Relaxed crystal structures

MnUO4 (Cmmm), relaxed in PBE+U:
{"group": "Cmmm", "cell": {"a": 6.761, "b": 6.888, "c": 3.514}, "sites": [["Mn", "2a", 0, 0, 0], ["U", "2c", 0.5, 0, 0.5], ["O", "4h", 0.2089, 0, 0.5], ["O", "4i", 0, 0.3134, 0]]}

MnV2O6 (C2), relaxed in r2SCAN+U:
{"group": "C2", "cell": {"a": 9.584, "b": 5.403, "c": 6.056, "beta": 89.59}, "sites": [["Mn", "2a", 0, 0.465, 0], ["V", "4c", 0.271, 0.2789, 0.34], ["O", "4c", 0.1568, 0.279, 0.1355], ["O", "4c", 0.0777, 0.674, 0.7547], ["O", "4c", 0.2916, 0.5839, 0.4458]]}

MnV2O7 (C2/m), relaxed in r2SCAN+U:
{"group": "C2/m", "cell": {"a": 12.401, "b": 9.6, "c": 7.624, "beta": 125.01}, "sites": [["Mn", "4i", 0.9672, 0, 0.1402], ["V", "4i", 0.2764, 0, 0.3517], ["V", "4h", 0, 0.2432, 0.5], ["O", "4g", 0, 0.124, 0], ["O", "8j", 0.9355, 0.1456, 0.2835], ["O", "4i", 0.1512, 0, 0.3775], ["O", "4i", 0.2173, 0, 0.0931], ["O", "8j", 0.377, 0.1476, 0.4771]]}

MnW2O7 (R-3), relaxed in r2SCAN+U:
{"group": "R-3", "cell": {"a": 5.589, "c": 22.268}, "sites": [["Mn", "3a", 0, 0, 0], ["W", "6c", 0, 0, 0.4154], ["O", "3b", 0, 0, 0.5], ["O", "18f", 0.2692, 0.3449, 0.0557]]}

MnV2O7 (P-1), relaxed in r2SCAN+U:
{"group": "P-1", "cell": {"a": 6.351, "b": 6.411, "c": 8.382, "alpha": 81.35, "beta": 105.83, "gamma": 79.77}, "sites": [["Mn", "2i", 0.8648, 0.8224, 0.2313], ["V", "2i", 0.9898, 0.265, 0.3323], ["V", "2i", 0.3258, 0.9749, 0.196], ["O", "2i", 0.2636, 0.1566, 0.3273], ["O", "2i", 0.8214, 0.1228, 0.2199], ["O", "2i", 0.9024, 0.5256, 0.2306], ["O", "2i", 0.1468, 0.8093, 0.1915], ["O", "2i", 0.5942, 0.8242, 0.2783], ["O", "2i", 1.0142, 0.7669, 0.4646], ["O", "2i", 0.717, 0.8779, -0.0014]]}

MnV2O7 (P63/m), relaxed in r2SCAN+U:
{"group": "P6_3/m", "cell": {"a": 5.065, "c": 13.623}, "sites": [["Mn", "2b", 0, 0, 0], ["V", "4f", "1/3", "2/3", 0.1205], ["O", "2c", "1/3", "2/3", 0.25], ["O", "12i", 0.2706, 0.3246, 0.0802]]}
